Relaxed structures from a DFT study of O at the Σ9 (221)[1-10] symmetric tilt grain boundary in fcc Rh

They can include metastable forms and reference structures, such as a clean host or a free molecule. Learned potentials proposed many of the starting structures, and made any amorphous part.

A periodic cell (ORh152), relaxed in r2SCAN with the first 24 atoms held:
153
Lattice="5.3749 8.0623 0 -5.3749 8.0623 0 0 0 24.6096" pbc="T T T"
Rh 0.672 2.05 0.546
Rh -2.016 10.112 0.546
Rh 0.672 10.112 0.546
Rh 3.359 10.112 0.546
Rh -0.672 4.211 1.101
Rh 2.016 4.21 1.101
Rh -0.672 12.273 1.101
Rh 2.016 12.273 1.101
Rh -2.016 6.545 1.684
Rh 0.672 6.545 1.684
Rh 3.359 6.545 1.684
Rh 0.672 14.607 1.684
Rh -0.672 2.514 22.925
Rh -3.359 10.576 22.925
Rh -0.672 10.576 22.925
Rh 2.016 10.576 22.925
Rh -4.703 8.241 23.508
Rh -2.016 8.241 23.508
Rh 0.672 8.241 23.508
Rh 3.359 8.241 23.508
Rh -3.359 6.081 24.064
Rh -0.672 6.081 24.064
Rh 2.016 6.081 24.064
Rh -0.672 14.143 24.064
Rh -3.361 8.728 2.356
Rh -0.673 8.729 2.36
Rh 2.014 8.729 2.361
Rh 4.702 8.728 2.356
Rh 0.671 2.92 3.007
Rh -2.017 10.981 3.007
Rh 0.671 10.981 3.007
Rh 3.359 10.982 3.007
Rh -3.36 5.163 3.603
Rh -0.672 5.165 3.604
Rh 2.015 5.165 3.603
Rh -0.673 13.226 3.603
Rh -4.704 7.385 4.235
Rh -2.019 7.386 4.238
Rh 0.67 7.388 4.239
Rh 3.359 7.386 4.239
Rh -0.672 1.564 4.886
Rh -3.361 9.627 4.885
Rh -0.675 9.627 4.894
Rh 2.016 9.627 4.894
Rh -2.015 3.822 5.511
Rh 0.672 3.82 5.507
Rh -2.015 11.884 5.511
Rh 0.672 11.884 5.509
Rh -3.359 6.035 6.147
Rh -0.675 6.047 6.139
Rh 2.018 6.047 6.139
Rh -0.673 14.099 6.147
Rh -4.704 8.26 6.763
Rh -2.021 8.269 6.766
Rh 0.67 8.269 6.772
Rh 3.361 8.27 6.767
Rh -0.67 2.454 7.388
Rh -3.361 10.517 7.389
Rh -0.671 10.521 7.389
Rh 2.014 10.522 7.389
Rh 0.671 4.706 8.011
Rh -2.016 12.754 8.049
Rh 0.672 12.756 8.047
Rh -2.015 4.691 8.051
Rh -3.359 6.913 8.668
Rh -0.681 6.938 8.667
Rh 2.023 6.938 8.667
Rh -0.673 14.976 8.668
Rh 0.671 1.072 9.257
Rh -2.019 9.174 9.279
Rh 0.671 9.175 9.28
Rh 3.361 9.176 9.278
Rh -0.717 3.343 9.916
Rh 2.06 3.345 9.914
Rh -0.661 11.417 9.94
Rh 2.002 11.418 9.94
Rh -2.035 5.548 10.622
Rh 3.376 5.549 10.62
Rh 0.671 5.682 10.567
Rh 0.671 13.592 10.624
Rh -3.345 7.832 11.162
Rh 4.686 7.832 11.161
Rh -0.672 7.89 11.183
Rh 2.015 7.89 11.181
O 0.671 3.81 11.384
Rh 0.67 1.793 11.841
Rh -2.012 10.012 11.775
Rh 0.67 10.046 11.763
Rh 3.352 10.013 11.775
Rh -3.363 6.017 12.864
Rh -0.689 6.059 12.873
Rh 2.026 6.059 12.872
Rh -0.675 14.079 12.863
Rh -2.025 3.858 13.416
Rh -2.011 11.921 13.414
Rh 0.67 11.922 13.412
Rh 0.67 3.863 13.472
Rh -0.696 1.531 14.036
Rh -3.344 9.593 14.036
Rh -0.671 9.593 14.006
Rh 2.006 9.594 14.007
Rh -4.705 7.402 14.684
Rh -2.021 7.403 14.688
Rh 0.67 7.404 14.686
Rh 3.36 7.403 14.689
Rh -3.364 5.154 15.335
Rh -0.677 5.161 15.338
Rh 2.018 5.16 15.337
Rh -0.669 13.217 15.335
Rh 0.67 2.906 15.931
Rh -2.014 10.97 15.929
Rh 0.67 10.971 15.93
Rh 3.354 10.971 15.93
Rh -3.359 8.742 16.567
Rh -0.672 8.744 16.564
Rh 2.014 8.744 16.564
Rh 4.7 8.742 16.566
Rh -2.016 6.5 17.223
Rh 0.67 6.5 17.223
Rh 3.358 6.499 17.222
Rh 0.671 14.563 17.222
Rh -0.675 4.237 17.835
Rh 2.013 4.237 17.835
Rh -0.674 12.303 17.838
Rh 2.012 12.303 17.837
Rh 0.67 2.018 18.482
Rh -2.018 10.083 18.468
Rh 0.67 10.082 18.467
Rh 3.358 10.083 18.468
Rh -3.361 7.864 19.102
Rh -0.672 7.863 19.099
Rh 2.016 7.863 19.099
Rh 4.704 7.863 19.102
Rh -2.018 5.603 19.714
Rh 0.67 5.601 19.714
Rh 3.357 5.603 19.714
Rh 0.67 13.667 19.716
Rh -0.675 3.364 20.373
Rh 2.014 3.363 20.373
Rh -0.674 11.426 20.372
Rh 2.013 11.426 20.372
Rh 0.671 1.137 21.009
Rh -2.016 9.2 21.004
Rh 0.671 9.2 21.003
Rh 3.357 9.2 21.005
Rh -3.361 6.951 21.603
Rh -0.674 6.952 21.601
Rh 2.014 6.952 21.6
Rh -0.674 15.014 21.603
Rh -2.017 4.7 22.251
Rh 0.67 4.702 22.251
Rh -2.017 12.763 22.25
Rh 0.67 12.763 22.251

A periodic cell (ORh152), relaxed in r2SCAN with the first 24 atoms held:
153
Lattice="5.3749 8.0623 0 -5.3749 8.0623 0 0 0 24.6096" pbc="T T T"
Rh 0.672 2.05 0.546
Rh -2.016 10.112 0.546
Rh 0.672 10.112 0.546
Rh 3.359 10.112 0.546
Rh -0.672 4.211 1.101
Rh 2.016 4.21 1.101
Rh -0.672 12.273 1.101
Rh 2.016 12.273 1.101
Rh -2.016 6.545 1.684
Rh 0.672 6.545 1.684
Rh 3.359 6.545 1.684
Rh 0.672 14.607 1.684
Rh -0.672 2.514 22.925
Rh -3.359 10.576 22.925
Rh -0.672 10.576 22.925
Rh 2.016 10.576 22.925
Rh -4.703 8.241 23.508
Rh -2.016 8.241 23.508
Rh 0.672 8.241 23.508
Rh 3.359 8.241 23.508
Rh -3.359 6.081 24.064
Rh -0.672 6.081 24.064
Rh 2.016 6.081 24.064
Rh -0.672 14.143 24.064
Rh -3.36 8.727 2.35
Rh -0.673 8.729 2.358
Rh 2.015 8.73 2.362
Rh 4.703 8.729 2.358
Rh 0.671 2.92 3.006
Rh -2.015 10.982 3.006
Rh 0.671 10.982 3.009
Rh 3.358 10.982 3.008
Rh -3.36 5.164 3.603
Rh -0.673 5.166 3.603
Rh 2.015 5.165 3.602
Rh -0.671 13.228 3.603
Rh -4.704 7.389 4.236
Rh -2.018 7.389 4.236
Rh 0.669 7.389 4.238
Rh 3.359 7.389 4.238
Rh -0.67 1.568 4.893
Rh -3.36 9.625 4.876
Rh -0.676 9.63 4.893
Rh 2.015 9.63 4.896
Rh -2.015 3.825 5.51
Rh 0.674 3.823 5.507
Rh -2.016 11.885 5.507
Rh 0.672 11.887 5.51
Rh -3.359 6.042 6.143
Rh -0.673 6.045 6.141
Rh 2.015 6.049 6.135
Rh -0.671 14.108 6.142
Rh -4.703 8.268 6.768
Rh -2.018 8.268 6.768
Rh 0.671 8.271 6.771
Rh 3.358 8.271 6.771
Rh -0.672 2.462 7.39
Rh -3.359 10.519 7.392
Rh -0.67 10.524 7.391
Rh 2.016 10.526 7.392
Rh 0.663 4.704 8.028
Rh -2.005 12.767 8.027
Rh 0.677 12.761 8.05
Rh -2.018 4.697 8.05
Rh -3.359 6.916 8.671
Rh -0.676 6.929 8.668
Rh 2.016 6.933 8.667
Rh -0.667 14.991 8.668
Rh 0.674 1.095 9.269
Rh -2.017 9.157 9.268
Rh 0.671 9.178 9.279
Rh 3.361 9.178 9.28
Rh 2.017 3.4 9.847
Rh -0.685 3.36 9.929
Rh -0.658 11.422 9.928
Rh 2.015 11.424 9.943
Rh -2.013 5.541 10.621
Rh 0.667 5.587 10.57
Rh 3.363 5.589 10.57
Rh 0.667 13.604 10.621
Rh -3.359 7.829 11.154
Rh -0.661 7.864 11.17
Rh 2.015 7.885 11.171
Rh 4.692 7.865 11.17
Rh 0.613 1.89 11.798
Rh -1.961 9.951 11.797
Rh 0.673 10.033 11.761
Rh 3.355 10.033 11.762
O 2.016 3.406 11.896
Rh -0.67 6.024 12.849
Rh -0.68 14.085 12.848
Rh -3.363 6.017 12.857
Rh 2.012 6.084 12.867
Rh -2.019 3.859 13.41
Rh 0.67 11.922 13.409
Rh 0.649 3.871 13.48
Rh -1.998 11.934 13.479
Rh -0.691 1.517 14.023
Rh -0.662 9.58 14.023
Rh 2.011 9.594 14.002
Rh -3.364 9.568 14.054
Rh -4.704 7.394 14.683
Rh -2.019 7.395 14.683
Rh 0.666 7.402 14.684
Rh 3.36 7.402 14.685
Rh -3.361 5.146 15.328
Rh -0.665 5.146 15.32
Rh -0.682 13.209 15.32
Rh 2.014 5.172 15.365
Rh 0.671 10.965 15.93
Rh 3.356 10.965 15.93
Rh 0.668 2.895 15.952
Rh -2.016 10.958 15.953
Rh -3.361 8.732 16.575
Rh -0.673 8.733 16.569
Rh 2.014 8.739 16.562
Rh 4.701 8.733 16.569
Rh -2.021 6.495 17.224
Rh 0.665 6.499 17.226
Rh 3.363 6.499 17.226
Rh 0.674 14.557 17.223
Rh -0.678 4.238 17.837
Rh 2.013 4.236 17.843
Rh -0.672 12.3 17.838
Rh 2.012 12.3 17.834
Rh 0.669 2.016 18.476
Rh -2.017 10.078 18.476
Rh 0.671 10.08 18.467
Rh 3.357 10.08 18.466
Rh -3.36 7.865 19.112
Rh -0.673 7.862 19.104
Rh 2.015 7.861 19.098
Rh 4.703 7.861 19.103
Rh -2.018 5.602 19.715
Rh 0.668 5.602 19.715
Rh 3.358 5.602 19.716
Rh 0.67 13.665 19.715
Rh -0.675 3.362 20.373
Rh 2.013 3.363 20.374
Rh -0.673 11.424 20.373
Rh 2.013 11.424 20.371
Rh 0.669 1.137 21.008
Rh -2.016 9.199 21.008
Rh 0.671 9.199 21.003
Rh 3.357 9.199 21.003
Rh -3.361 6.95 21.605
Rh -0.674 6.951 21.603
Rh 2.014 6.952 21.601
Rh -0.673 15.014 21.603
Rh -2.018 4.7 22.25
Rh 0.67 4.701 22.251
Rh -2.017 12.763 22.251
Rh 0.671 12.763 22.25

A periodic cell (ORh152), relaxed in r2SCAN with the first 24 atoms held:
153
Lattice="5.3749 8.0623 0 -5.3749 8.0623 0 0 0 24.6096" pbc="T T T"
Rh 0.672 2.05 0.546
Rh -2.016 10.112 0.546
Rh 0.672 10.112 0.546
Rh 3.359 10.112 0.546
Rh -0.672 4.211 1.101
Rh 2.016 4.21 1.101
Rh -0.672 12.273 1.101
Rh 2.016 12.273 1.101
Rh -2.016 6.545 1.684
Rh 0.672 6.545 1.684
Rh 3.359 6.545 1.684
Rh 0.672 14.607 1.684
Rh -0.672 2.514 22.925
Rh -3.359 10.576 22.925
Rh -0.672 10.576 22.925
Rh 2.016 10.576 22.925
Rh -4.703 8.241 23.508
Rh -2.016 8.241 23.508
Rh 0.672 8.241 23.508
Rh 3.359 8.241 23.508
Rh -3.359 6.081 24.064
Rh -0.672 6.081 24.064
Rh 2.016 6.081 24.064
Rh -0.672 14.143 24.064
Rh -3.36 8.728 2.358
Rh -0.672 8.728 2.358
Rh 2.015 8.729 2.358
Rh 4.702 8.729 2.359
Rh 0.671 2.919 3.006
Rh -2.016 10.982 3.006
Rh 0.671 10.981 3.006
Rh 3.359 10.981 3.005
Rh -3.359 5.166 3.597
Rh -0.672 5.166 3.597
Rh 2.016 5.166 3.603
Rh -0.672 13.228 3.603
Rh -4.706 7.389 4.237
Rh -2.017 7.388 4.233
Rh 0.672 7.389 4.237
Rh 3.358 7.388 4.239
Rh -0.674 1.567 4.892
Rh -3.361 9.629 4.89
Rh -0.672 9.63 4.89
Rh 2.016 9.63 4.892
Rh -2.015 3.828 5.505
Rh 0.67 3.827 5.506
Rh -2.015 11.888 5.508
Rh 0.675 11.889 5.506
Rh -3.359 6.046 6.135
Rh -0.673 6.045 6.134
Rh 2.015 6.045 6.142
Rh -0.672 14.107 6.142
Rh -4.707 8.265 6.766
Rh -2.017 8.264 6.759
Rh 0.673 8.265 6.766
Rh 3.358 8.267 6.773
Rh -0.672 2.462 7.386
Rh -3.361 10.528 7.38
Rh -0.669 10.528 7.38
Rh 2.017 10.524 7.386
Rh -2.015 4.697 8.042
Rh 0.672 4.703 8.04
Rh -2.015 12.768 8.041
Rh 0.674 12.766 8.04
Rh -3.361 6.923 8.662
Rh -0.669 6.922 8.661
Rh 2.019 6.925 8.682
Rh -0.675 14.988 8.682
Rh -2.015 9.173 9.238
Rh 0.671 1.109 9.267
Rh 0.674 9.172 9.266
Rh 3.36 9.174 9.278
Rh -0.673 3.362 9.921
Rh 2.008 3.361 9.917
Rh -0.665 11.426 9.918
Rh 2.017 11.424 9.921
Rh -2.017 5.543 10.607
Rh 0.675 5.546 10.6
Rh 3.358 5.546 10.614
Rh 0.667 13.61 10.599
Rh -3.372 7.844 11.12
Rh -0.656 7.843 11.117
Rh 2.018 7.881 11.189
Rh 4.702 7.882 11.191
Rh 0.663 1.978 11.742
Rh 0.679 10.039 11.742
Rh -2.015 10.129 11.677
Rh 3.358 10.041 11.753
Rh -3.381 5.966 12.833
Rh -0.657 5.968 12.832
Rh 2.004 6.017 12.844
Rh -0.667 14.078 12.845
O -2.021 8.567 13.108
Rh -2.018 3.84 13.425
Rh 0.673 3.834 13.428
Rh -2.018 11.949 13.402
Rh 0.667 11.895 13.428
Rh -0.684 1.519 13.992
Rh 2.02 9.582 13.992
Rh -3.436 9.664 14.068
Rh -0.604 9.665 14.066
Rh -2.018 7.301 14.709
Rh -4.725 7.38 14.679
Rh 0.689 7.381 14.679
Rh 3.357 7.395 14.667
Rh -3.367 5.134 15.339
Rh -0.668 5.135 15.338
Rh 2.015 5.145 15.325
Rh -0.675 13.209 15.324
Rh 0.66 2.901 15.942
Rh 0.678 10.962 15.941
Rh 3.357 10.96 15.943
Rh -2.018 10.981 15.962
Rh -3.364 8.733 16.585
Rh -0.671 8.733 16.585
Rh 2.016 8.734 16.556
Rh 4.699 8.734 16.556
Rh -2.017 6.495 17.225
Rh 0.673 6.495 17.22
Rh 3.358 6.496 17.216
Rh 0.668 14.558 17.221
Rh 2.006 4.242 17.837
Rh -0.668 12.304 17.837
Rh -0.686 4.25 17.857
Rh 2.024 12.312 17.857
Rh 0.666 2.02 18.465
Rh -2.017 10.083 18.475
Rh 0.673 10.082 18.466
Rh 3.357 10.08 18.467
Rh -3.36 7.859 19.101
Rh -0.672 7.858 19.101
Rh 2.016 7.862 19.098
Rh 4.701 7.862 19.098
Rh -2.018 5.602 19.741
Rh 0.67 5.604 19.717
Rh 3.357 5.602 19.71
Rh 0.669 13.665 19.717
Rh -0.674 3.36 20.376
Rh 2.012 3.362 20.373
Rh -0.674 11.424 20.373
Rh 2.013 11.421 20.377
Rh 0.67 1.136 21.003
Rh -2.017 9.2 21.004
Rh 0.67 9.198 21.003
Rh 3.358 9.198 21.004
Rh -3.36 6.953 21.604
Rh -0.675 6.952 21.604
Rh 2.014 6.953 21.601
Rh -0.673 15.015 21.601
Rh -2.017 12.764 22.248
Rh -2.017 4.698 22.261
Rh 0.671 4.702 22.252
Rh 0.67 12.763 22.252

A periodic cell (ORh152), relaxed in r2SCAN with the first 24 atoms held:
153
Lattice="5.3749 8.0623 0 -5.3749 8.0623 0 0 0 24.6096" pbc="T T T"
Rh 0.672 2.05 0.546
Rh -2.016 10.112 0.546
Rh 0.672 10.112 0.546
Rh 3.359 10.112 0.546
Rh -0.672 4.211 1.101
Rh 2.016 4.21 1.101
Rh -0.672 12.273 1.101
Rh 2.016 12.273 1.101
Rh -2.016 6.545 1.684
Rh 0.672 6.545 1.684
Rh 3.359 6.545 1.684
Rh 0.672 14.607 1.684
Rh -0.672 2.514 22.925
Rh -3.359 10.576 22.925
Rh -0.672 10.576 22.925
Rh 2.016 10.576 22.925
Rh -4.703 8.241 23.508
Rh -2.016 8.241 23.508
Rh 0.672 8.241 23.508
Rh 3.359 8.241 23.508
Rh -3.359 6.081 24.064
Rh -0.672 6.081 24.064
Rh 2.016 6.081 24.064
Rh -0.672 14.143 24.064
Rh -3.361 8.73 2.351
Rh -0.674 8.733 2.357
Rh 2.015 8.733 2.357
Rh 4.702 8.73 2.351
Rh 0.672 2.922 2.995
Rh -2.015 10.987 3.001
Rh 0.671 10.986 3.005
Rh 3.358 10.987 3.001
Rh -3.361 5.169 3.598
Rh -0.674 5.171 3.594
Rh 2.017 5.17 3.594
Rh -0.671 13.232 3.598
Rh -4.704 7.394 4.232
Rh -2.019 7.395 4.232
Rh 0.671 7.396 4.231
Rh 3.36 7.395 4.232
Rh -0.669 1.577 4.877
Rh -3.363 9.639 4.877
Rh -0.674 9.637 4.888
Rh 2.016 9.637 4.888
Rh -2.016 3.832 5.5
Rh 0.672 3.832 5.483
Rh -2.014 11.895 5.5
Rh 0.673 11.895 5.506
Rh -3.361 6.051 6.135
Rh -0.676 6.056 6.122
Rh 2.019 6.057 6.122
Rh -0.671 14.113 6.134
Rh -4.704 8.27 6.761
Rh -2.026 8.284 6.753
Rh 0.671 8.283 6.758
Rh 3.367 8.284 6.754
Rh -0.671 2.466 7.368
Rh -3.359 10.529 7.369
Rh -0.671 10.537 7.383
Rh 2.016 10.537 7.383
Rh -2.017 4.71 8.035
Rh 0.672 4.697 7.976
Rh -2.013 12.772 8.034
Rh 0.672 12.774 8.045
Rh -0.688 6.955 8.635
Rh 2.033 6.954 8.635
Rh -3.363 6.938 8.67
Rh -0.669 14.999 8.669
Rh 0.671 1.117 9.261
Rh -2.024 9.192 9.267
Rh 0.672 9.197 9.265
Rh 3.368 9.192 9.266
Rh -0.673 3.36 9.903
Rh 2.016 3.36 9.903
Rh -0.677 11.44 9.928
Rh 2.02 11.441 9.928
Rh 0.67 5.612 10.371
Rh -2.034 5.572 10.592
Rh 3.376 5.571 10.592
Rh 0.67 13.619 10.62
Rh -0.677 7.92 11.149
Rh 2.021 7.92 11.149
Rh -3.355 7.887 11.184
Rh 4.699 7.886 11.183
Rh 0.67 1.956 11.75
Rh 0.67 10.057 11.747
Rh -2.022 10.064 11.751
Rh 3.361 10.063 11.75
O 0.672 5.062 12.231
Rh -3.371 6.025 12.863
Rh -0.82 6.148 12.899
Rh 2.16 6.15 12.899
Rh -0.665 14.088 12.863
Rh -2.031 3.83 13.447
Rh -2.002 11.893 13.447
Rh 0.67 11.918 13.41
Rh 0.671 3.654 13.584
Rh -0.685 1.47 14.001
Rh -3.354 9.531 14.001
Rh -0.673 9.559 13.986
Rh 2.01 9.559 13.986
Rh -4.704 7.373 14.716
Rh -2.036 7.393 14.73
Rh 0.67 7.386 14.723
Rh 3.377 7.393 14.731
Rh -3.359 5.13 15.337
Rh -0.674 13.192 15.338
Rh -0.669 5.128 15.363
Rh 2.011 5.129 15.363
Rh -2.017 10.941 15.934
Rh 0.67 10.941 15.919
Rh 3.357 10.942 15.934
Rh 0.67 2.866 15.986
Rh -3.372 8.733 16.603
Rh -0.68 8.729 16.578
Rh 2.022 8.729 16.578
Rh 4.714 8.733 16.603
Rh -2.02 6.488 17.237
Rh 0.671 6.484 17.233
Rh 3.363 6.487 17.238
Rh 0.671 14.543 17.236
Rh -0.674 12.284 17.839
Rh 2.012 12.285 17.838
Rh -0.675 4.219 17.855
Rh 2.014 4.218 17.855
Rh 0.67 2.002 18.522
Rh -2.015 10.07 18.479
Rh 0.671 10.071 18.469
Rh 3.356 10.069 18.479
Rh -3.359 7.849 19.118
Rh 4.703 7.848 19.118
Rh -0.672 7.851 19.108
Rh 2.015 7.851 19.108
Rh -2.018 5.588 19.722
Rh 0.67 5.591 19.723
Rh 3.357 5.588 19.722
Rh 0.67 13.649 19.72
Rh -0.676 3.354 20.384
Rh 2.015 3.354 20.384
Rh -0.674 11.416 20.378
Rh 2.013 11.417 20.378
Rh 0.67 1.124 21.028
Rh -2.015 9.192 21.012
Rh 0.671 9.193 21.006
Rh 3.356 9.193 21.012
Rh -3.361 6.941 21.607
Rh -0.674 6.945 21.604
Rh 2.014 6.945 21.604
Rh -0.674 15.003 21.607
Rh -2.018 4.697 22.259
Rh 0.67 4.698 22.259
Rh -2.016 12.759 22.258
Rh 0.67 12.757 22.258

A periodic cell (ORh151), relaxed in r2SCAN with the first 24 atoms held:
152
Lattice="5.3749 8.0623 0 -5.3749 8.0623 0 0 0 24.6096" pbc="T T T"
Rh 0.672 2.05 0.546
Rh -2.016 10.112 0.546
Rh 0.672 10.112 0.546
Rh 3.359 10.112 0.546
Rh -0.672 4.211 1.101
Rh 2.016 4.21 1.101
Rh -0.672 12.273 1.101
Rh 2.016 12.273 1.101
Rh -2.016 6.545 1.684
Rh 0.672 6.545 1.684
Rh 3.359 6.545 1.684
Rh 0.672 14.607 1.684
Rh -0.672 2.514 22.925
Rh -3.359 10.576 22.925
Rh -0.672 10.576 22.925
Rh 2.016 10.576 22.925
Rh -4.703 8.241 23.508
Rh -2.016 8.241 23.508
Rh 0.672 8.241 23.508
Rh 3.359 8.241 23.508
Rh -3.359 6.081 24.064
Rh -0.672 6.081 24.064
Rh 2.016 6.081 24.064
Rh -0.672 14.143 24.064
Rh -3.36 8.724 2.366
Rh -0.673 8.723 2.367
Rh 2.014 8.725 2.366
Rh 4.702 8.723 2.366
Rh 0.671 2.911 3.012
Rh -2.016 10.974 3.016
Rh 0.671 10.974 3.016
Rh 3.359 10.973 3.012
Rh -3.36 5.156 3.608
Rh -0.672 5.156 3.609
Rh 2.016 5.156 3.607
Rh -0.672 13.219 3.623
Rh -4.705 7.375 4.247
Rh -2.018 7.376 4.249
Rh 0.672 7.375 4.248
Rh 3.359 7.375 4.247
Rh -0.673 1.549 4.906
Rh -3.362 9.613 4.903
Rh -0.673 9.614 4.905
Rh 2.016 9.612 4.903
Rh -2.014 3.81 5.517
Rh 0.672 3.81 5.517
Rh -2.022 11.868 5.528
Rh 0.68 11.868 5.528
Rh -3.359 6.027 6.155
Rh -0.672 6.026 6.157
Rh 2.014 6.027 6.156
Rh -0.672 14.089 6.16
Rh -4.709 8.242 6.793
Rh -2.017 8.248 6.788
Rh 0.671 8.248 6.787
Rh 3.363 8.242 6.793
Rh -0.672 2.437 7.396
Rh -3.359 10.51 7.402
Rh -0.671 10.518 7.4
Rh 2.016 10.51 7.401
Rh -2.016 4.676 8.066
Rh 0.674 4.675 8.067
Rh -2.011 12.752 8.069
Rh 0.669 12.751 8.069
Rh -3.373 6.9 8.691
Rh -0.672 6.896 8.698
Rh 2.028 6.899 8.691
Rh -0.672 14.971 8.767
Rh 0.666 1.082 9.281
Rh 3.365 9.144 9.281
Rh -2.01 9.163 9.279
Rh 0.668 9.162 9.278
Rh -0.672 3.316 9.921
Rh -0.673 11.405 9.94
Rh 2.005 3.322 9.975
Rh 2.026 11.383 9.973
Rh -2.018 5.498 10.636
Rh 0.67 5.498 10.637
Rh 3.348 5.519 10.651
Rh 0.679 13.579 10.652
Rh -3.312 7.835 11.131
Rh 1.969 7.834 11.133
Rh -0.672 7.875 11.189
Rh 0.665 1.848 11.741
Rh 3.364 9.91 11.742
Rh -2.021 10.019 11.762
Rh 0.675 10.019 11.761
O 4.703 8.492 12.339
Rh -0.675 6.039 12.849
Rh -0.674 14.353 12.759
Rh -3.353 6.073 12.852
Rh 2.003 6.072 12.853
Rh -2.032 3.873 13.342
Rh 0.684 3.872 13.343
Rh -1.998 12.012 13.311
Rh 0.649 12.012 13.312
Rh -0.675 1.536 14.046
Rh -3.335 9.643 14.013
Rh -0.675 9.643 13.985
Rh 1.984 9.643 14.014
Rh -4.673 7.42 14.718
Rh -2.004 7.435 14.666
Rh 0.657 7.434 14.667
Rh 3.326 7.419 14.719
Rh -0.674 5.15 15.284
Rh -3.363 5.167 15.293
Rh 2.016 5.167 15.294
Rh -0.674 13.251 15.269
Rh 0.671 2.92 15.901
Rh -2.014 11.006 15.902
Rh 0.668 11.007 15.902
Rh 3.357 10.982 15.902
Rh -0.673 8.774 16.547
Rh -3.347 8.769 16.557
Rh 2.001 8.769 16.557
Rh 4.702 8.757 16.58
Rh -2.012 6.508 17.193
Rh 0.666 6.508 17.194
Rh 3.354 6.514 17.212
Rh 0.675 14.577 17.211
Rh -0.675 4.253 17.811
Rh 2.015 4.26 17.821
Rh -0.674 12.329 17.799
Rh 2.011 12.323 17.82
Rh 0.674 2.039 18.457
Rh -2.014 10.105 18.455
Rh 0.667 10.105 18.455
Rh 3.354 10.102 18.456
Rh -3.355 7.876 19.088
Rh -0.673 7.876 19.082
Rh 2.01 7.876 19.089
Rh 4.702 7.876 19.09
Rh -2.016 5.614 19.699
Rh 0.668 5.614 19.699
Rh 3.357 5.616 19.704
Rh 0.671 13.679 19.704
Rh -0.674 3.372 20.361
Rh 2.014 3.376 20.364
Rh -0.673 11.442 20.36
Rh 2.013 11.438 20.364
Rh 0.671 1.146 20.995
Rh -2.016 9.21 20.992
Rh 0.669 9.21 20.992
Rh 3.357 9.208 20.995
Rh -3.36 6.959 21.596
Rh -0.673 6.961 21.593
Rh 2.014 6.959 21.596
Rh -0.673 15.019 21.595
Rh -2.017 4.707 22.243
Rh 0.67 4.706 22.242
Rh -2.017 12.767 22.248
Rh 0.671 12.767 22.248
